Relaxed structures: P-31m Li2ZrF6(20-21) on Pnna GeAsSe(001)

2 cells of Li2ZrF6(20-21) on 2 of GeAsSe(001), with [1-210] along [100]; the film is strained by +3.8% and +0.4% in the plane and −1.0% along its normal. The learned potential PET-MAD placed the film on the substrate, for up to three pairs of terminations. DFT then relaxed up to 6 Å on each side of the interface, with the rest of the substrate held and the rest of the film rigid, and the same atoms of each slab alone.

The interface (32 As, 120 F, 32 Ge, 40 Li, 32 Se and 20 Zr atoms), relaxed in r2SCAN+rVV10:
276
Lattice="5.0911 0 0 0 20.3777 0 0 0 57.6" pbc="T T F"
Se 4.739 1.583 6.856
Se 2.9 8.609 6.854
Se 4.739 11.772 6.856
Se 2.9 18.798 6.854
As 2.148 4.232 7.132
As 0.402 5.965 7.131
As 2.148 14.42 7.132
As 0.402 16.154 7.131
Ge 3.823 0 8.339
Ge 3.823 10.189 8.339
Ge 1.03 2.556 8.53
Ge 1.521 7.64 8.532
Ge 1.03 12.745 8.53
Ge 1.521 17.829 8.532
Ge 3.821 5.096 8.735
Ge 3.821 15.285 8.735
As 2.145 0.879 9.931
As 0.406 9.315 9.936
As 2.145 11.068 9.931
As 0.406 19.503 9.936
Se 4.718 3.491 10.21
Se 2.925 6.698 10.21
Se 4.718 13.68 10.21
Se 2.925 16.887 10.21
Se 2.181 3.502 12.833
Se 0.365 6.687 12.833
Se 2.181 13.691 12.833
Se 0.365 16.875 12.833
As 4.691 0.873 13.068
As 2.945 9.316 13.068
As 4.691 11.062 13.068
As 2.945 19.505 13.068
Ge 1.273 5.094 14.319
Ge 1.273 15.283 14.319
Ge 3.595 2.547 14.495
Ge 4.041 7.642 14.495
Ge 3.595 12.736 14.495
Ge 4.041 17.831 14.495
Ge 1.273 0 14.67
Ge 1.273 10.189 14.67
As 4.691 4.222 15.921
As 2.945 5.967 15.921
As 4.691 14.411 15.921
As 2.945 16.156 15.921
Se 2.181 1.592 16.156
Se 0.365 8.597 16.156
Se 2.181 11.781 16.156
Se 0.365 18.785 16.156
Se 4.726 1.592 18.755
Se 2.91 8.597 18.755
Se 4.726 11.781 18.755
Se 2.91 18.785 18.755
As 2.146 4.222 18.99
As 0.4 5.967 18.99
As 2.146 14.411 18.99
As 0.4 16.156 18.99
Ge 3.818 0 20.241
Ge 3.818 10.189 20.241
Ge 1.05 2.547 20.416
Ge 1.496 7.642 20.416
Ge 1.05 12.736 20.416
Ge 1.496 17.831 20.416
Ge 3.818 5.094 20.592
Ge 3.818 15.283 20.592
As 2.146 0.873 21.843
As 0.4 9.316 21.843
As 2.146 11.062 21.843
As 0.4 19.505 21.843
Se 4.726 3.502 22.078
Se 2.91 6.687 22.078
Se 4.726 13.691 22.078
Se 2.91 16.875 22.078
Se 2.171 3.518 24.728
Se 0.391 6.754 24.705
Se 2.26 13.728 24.654
Se 0.442 17.005 24.674
As 4.723 0.924 25.005
As 2.97 9.378 24.976
As 4.737 11.094 24.972
As 2.981 19.558 24.987
Ge 1.348 15.354 26.09
Ge 1.264 5.137 26.188
Ge 3.596 2.606 26.402
Ge 4.062 7.686 26.366
Ge 3.646 12.795 26.352
Ge 4.103 17.874 26.373
Ge 1.31 0.042 26.599
Ge 1.313 10.252 26.595
As 4.811 14.476 27.695
As 3.022 16.164 27.738
As 4.675 4.296 27.804
As 2.936 6.034 27.772
Se 2.232 11.874 28.046
Se 2.2 1.635 28.076
Se 0.363 8.652 28.057
Se 0.392 18.817 28.072
F 1.76 4.083 29.959
F 3.756 13.895 30.293
F 0.861 15.945 30.894
F 3.621 5.878 31.015
F 4.094 3.037 31.31
F 1.289 13.091 31.321
Li 2.386 17.016 31.478
Li 5.09 6.894 31.563
Zr 2.59 4.307 31.678
Zr 4.952 14.43 31.714
F 1.444 8.098 31.901
F 3.884 18.276 31.894
Li 0.03 1.822 32.189
Li 2.517 12.028 32.175
F 0.929 5.38 32.284
F 3.341 15.601 32.306
F 1.695 2.573 32.454
F 0.602 0.022 32.746
F 4.112 12.787 32.697
F 3.183 10.221 32.776
F 1.4 17.645 33.042
F 4.043 7.497 33.122
Li 2.354 1.106 33.48
Li 4.876 11.279 33.526
F 0.68 14.975 33.537
F 3.332 4.795 33.556
Zr 2.374 8.534 33.607
Zr 4.857 18.714 33.572
F 4.114 2.013 33.824
F 1.542 12.188 33.844
Li 4.981 5.771 33.987
Li 2.364 15.966 33.979
F 0.722 9.646 34.109
F 3.227 19.85 34.088
F 1.563 6.879 34.44
F 4.059 17.083 34.448
F 0.707 4.17 34.819
F 3.2 14.389 34.842
F 1.476 1.459 35.105
Li 2.418 5.247 35.22
F 4.015 11.626 35.161
Li 4.92 15.435 35.229
F 0.636 19.229 35.349
F 3.209 9.036 35.395
Zr 4.915 2.539 35.616
Zr 2.363 12.724 35.619
F 4.115 6.251 35.723
F 1.545 16.455 35.725
Li 4.927 9.991 35.916
Li 2.362 20.171 35.887
F 3.272 3.611 36.09
F 0.716 13.797 36.092
F 4.076 0.86 36.364
F 1.524 11.048 36.381
F 0.69 8.398 36.724
F 3.236 18.587 36.724
F 1.5 5.665 37.007
F 4.046 15.853 37.007
Li 2.388 9.43 37.185
Li 4.933 19.619 37.185
F 0.69 3.017 37.367
F 3.236 13.206 37.367
Zr 4.934 6.734 37.502
Zr 2.389 16.922 37.502
F 1.542 0.262 37.637
F 4.088 10.451 37.637
Li 2.39 4.038 37.816
Li 4.936 14.227 37.816
F 3.275 7.8 37.997
F 0.729 17.989 37.997
F 4.086 5.071 38.282
F 1.54 15.259 38.282
F 3.236 2.411 38.633
F 0.69 12.6 38.633
F 1.5 9.867 38.917
F 4.046 20.056 38.917
Li 4.933 3.444 39.095
Li 2.388 13.633 39.095
F 0.69 7.22 39.277
F 3.236 17.409 39.277
Zr 2.389 0.747 39.412
Zr 4.934 10.936 39.412
F 1.542 4.464 39.547
F 4.088 14.653 39.547
Li 2.39 8.241 39.726
Li 4.936 18.43 39.726
F 0.729 1.814 39.907
F 3.275 12.002 39.907
F 4.086 9.273 40.191
F 1.54 19.462 40.191
F 3.236 6.614 40.543
F 0.69 16.803 40.543
F 4.046 3.881 40.826
F 1.5 14.069 40.826
Li 4.933 7.646 41.004
Li 2.388 17.835 41.004
F 3.236 1.234 41.186
F 0.69 11.422 41.186
Zr 2.389 4.95 41.321
Zr 4.934 15.139 41.321
F 1.542 8.667 41.456
F 4.088 18.856 41.456
Li 4.936 2.254 41.635
Li 2.39 12.443 41.635
F 0.729 6.016 41.816
F 3.275 16.205 41.816
F 1.54 3.287 42.1
F 4.086 13.476 42.1
F 0.69 0.627 42.453
F 3.236 10.816 42.453
F 4.046 8.083 42.736
F 1.5 18.272 42.736
Li 2.388 1.66 42.914
Li 4.933 11.849 42.914
F 3.236 5.436 43.096
F 0.69 15.625 43.096
Zr 2.389 9.152 43.231
Zr 4.934 19.341 43.231
F 4.088 2.681 43.366
F 1.542 12.869 43.366
Li 4.936 6.457 43.545
Li 2.39 16.646 43.545
F 3.275 0.03 43.725
F 0.729 10.219 43.725
F 1.54 7.489 44.01
F 4.086 17.678 44.01
F 0.69 4.83 44.362
F 3.236 15.019 44.362
F 1.504 2.08 44.649
F 4.049 12.269 44.649
Li 2.401 5.896 44.832
Li 4.946 16.085 44.832
F 3.211 9.636 45.014
F 0.665 19.825 45.014
Zr 4.951 3.153 45.115
Zr 2.406 13.342 45.115
F 4.126 6.84 45.366
F 1.581 17.029 45.366
Li 2.362 0.464 45.545
Li 4.908 10.653 45.545
F 3.299 4.239 45.618
F 0.754 14.428 45.618
F 4.07 1.522 45.908
F 1.524 11.71 45.908
F 0.689 9.001 46.297
F 3.235 19.19 46.297
F 1.525 6.225 46.648
F 4.07 16.414 46.648
Li 2.368 10.149 46.753
Li 4.914 20.338 46.753
F 0.666 3.688 46.9
F 3.212 13.877 46.9
Zr 4.975 7.357 47.145
Zr 2.429 17.546 47.145
F 1.462 0.914 47.227
Li 2.429 4.593 47.246
F 4.008 11.103 47.227
Li 4.974 14.781 47.246
F 3.317 8.404 47.643
F 0.771 18.593 47.643
F 4.159 5.672 47.995
F 1.613 15.861 47.995
F 3.099 3.134 48.254
F 0.553 13.323 48.254
F 3.863 0.332 48.438
F 1.318 10.521 48.438
Li 4.766 3.848 48.516
Li 2.22 14.036 48.516
F 0.841 7.796 48.841
F 3.387 17.985 48.841
Zr 2.227 1.42 49.116
Zr 4.772 11.609 49.116
Li 2.267 9.061 49.154
Li 4.813 19.25 49.154
F 0.749 2.731 49.452
F 3.295 12.92 49.452
F 3.724 10.049 49.788
F 1.179 20.238 49.788
F 3.211 1.673 50.737
F 0.666 11.862 50.737

The strained slab of P-31m Li2ZrF6(20-21) alone (120 F, 40 Li and 20 Zr atoms), relaxed in r2SCAN+rVV10:
180
Lattice="5.0911 0 0 0 20.3777 0 0 0 34.56" pbc="T T F"
F 1.577 4.009 6.907
F 4.124 14.19 6.907
F 3.559 5.86 7.861
F 1.009 16.049 7.86
F 4.014 2.998 8.206
F 1.469 13.188 8.209
Zr 2.528 4.297 8.539
Li 5.035 6.855 8.468
Zr 5.072 14.485 8.54
Li 2.485 17.044 8.468
F 1.393 8.1 8.813
F 3.935 18.289 8.813
Li 0.002 1.849 9.112
Li 2.548 12.039 9.113
F 0.886 5.385 9.199
F 3.43 15.573 9.198
F 1.654 2.591 9.405
F 4.2 12.779 9.406
F 0.606 0.04 9.665
F 3.156 10.228 9.668
F 4 7.498 10.003
F 1.452 17.687 10.002
Li 2.352 1.132 10.4
F 3.293 4.801 10.426
Li 4.894 11.316 10.4
F 0.747 14.99 10.426
Zr 2.344 8.541 10.506
Zr 4.887 18.73 10.505
F 4.1 2.024 10.744
F 1.555 12.211 10.745
Li 4.949 5.754 10.885
Li 2.403 15.942 10.885
F 0.702 9.671 11.005
F 3.245 19.86 11.005
F 1.537 6.897 11.352
F 4.081 17.085 11.351
F 0.69 4.187 11.733
F 3.236 14.376 11.733
F 1.47 1.469 12.025
F 4.016 11.658 12.026
Li 2.406 5.253 12.102
Li 4.951 15.442 12.103
F 3.195 9.057 12.286
F 0.647 19.246 12.285
Zr 4.909 2.552 12.529
Zr 2.364 12.741 12.529
F 4.108 6.268 12.632
F 1.562 16.457 12.632
Li 4.917 10.002 12.802
Li 2.37 20.19 12.801
F 3.266 3.627 12.995
F 0.721 13.815 12.995
F 4.071 0.874 13.281
F 1.525 11.063 13.282
F 0.691 8.418 13.631
F 3.237 18.607 13.631
F 1.501 5.685 13.914
F 4.047 15.873 13.914
Li 2.389 9.451 14.092
Li 4.934 19.639 14.092
F 0.691 3.038 14.274
F 3.236 13.226 14.274
Zr 4.935 6.754 14.409
Zr 2.389 16.943 14.409
F 1.543 0.282 14.544
F 4.088 10.471 14.544
Li 2.391 4.059 14.723
Li 4.937 14.247 14.723
F 3.276 7.82 14.904
F 0.73 18.009 14.904
F 4.087 5.091 15.188
F 1.541 15.28 15.188
F 3.237 2.432 15.54
F 0.691 12.62 15.54
F 1.501 9.887 15.824
F 4.047 20.076 15.824
Li 4.934 3.464 16.002
Li 2.389 13.653 16.002
F 0.691 7.24 16.183
F 3.236 17.429 16.183
Zr 2.389 0.767 16.319
Zr 4.935 10.956 16.319
F 1.543 4.485 16.454
F 4.088 14.673 16.454
Li 2.391 8.261 16.632
Li 4.937 18.45 16.632
F 0.73 1.834 16.813
F 3.276 12.023 16.813
F 4.087 9.293 17.098
F 1.541 19.482 17.098
F 3.237 6.634 17.45
F 0.691 16.823 17.45
F 4.047 3.901 17.733
F 1.501 14.09 17.733
Li 4.934 7.667 17.911
Li 2.389 17.856 17.911
F 3.236 1.254 18.093
F 0.691 11.443 18.093
Zr 2.389 4.97 18.228
Zr 4.935 15.159 18.228
F 1.543 8.687 18.363
F 4.088 18.876 18.363
Li 4.937 2.275 18.542
Li 2.391 12.463 18.542
F 0.73 6.036 18.723
F 3.276 16.225 18.723
F 1.541 3.307 19.007
F 4.087 13.496 19.007
F 0.691 0.648 19.359
F 3.237 10.837 19.359
F 4.047 8.103 19.643
F 1.501 18.292 19.643
Li 2.389 1.68 19.821
Li 4.934 11.869 19.821
F 3.236 5.456 20.002
F 0.691 15.645 20.002
Zr 2.389 9.172 20.138
Zr 4.935 19.361 20.138
F 4.088 2.701 20.273
F 1.543 12.89 20.273
Li 4.937 6.477 20.451
Li 2.391 16.666 20.451
F 3.276 0.05 20.632
F 0.73 10.239 20.632
F 1.541 7.509 20.917
F 4.087 17.698 20.917
F 0.691 4.85 21.269
F 3.237 15.039 21.269
F 1.505 2.101 21.556
F 4.05 12.289 21.556
Li 2.401 5.916 21.739
Li 4.947 16.105 21.739
F 3.212 9.656 21.921
F 0.666 19.845 21.921
Zr 4.952 3.174 22.022
Zr 2.407 13.362 22.022
F 4.127 6.861 22.273
F 1.582 17.049 22.273
Li 2.363 0.484 22.451
F 3.3 4.26 22.525
Li 4.909 10.673 22.451
F 0.754 14.448 22.525
F 4.071 1.542 22.815
F 1.525 11.731 22.815
F 0.69 9.021 23.204
F 3.236 19.21 23.204
F 1.526 6.245 23.555
F 4.071 16.434 23.555
Li 2.369 10.169 23.659
Li 4.915 20.358 23.659
F 0.667 3.708 23.806
F 3.213 13.897 23.806
F 1.463 0.934 24.134
Zr 4.976 7.377 24.051
F 4.009 11.123 24.134
Zr 2.43 17.566 24.051
Li 2.429 4.613 24.153
Li 4.975 14.802 24.153
F 3.318 8.424 24.55
F 0.772 18.613 24.55
F 4.16 5.692 24.902
F 1.614 15.881 24.902
F 3.099 3.154 25.16
F 0.554 13.343 25.16
F 3.864 0.352 25.344
F 1.319 10.541 25.344
Li 4.766 3.868 25.423
Li 2.221 14.057 25.423
F 0.842 7.817 25.747
F 3.388 18.005 25.747
Zr 2.227 1.44 26.023
Zr 4.773 11.629 26.023
Li 2.268 9.081 26.06
Li 4.814 19.27 26.06
F 0.75 2.752 26.359
F 3.296 12.94 26.359
F 3.725 10.07 26.695
F 1.179 20.258 26.695
F 3.212 1.693 27.643
F 0.666 11.882 27.643
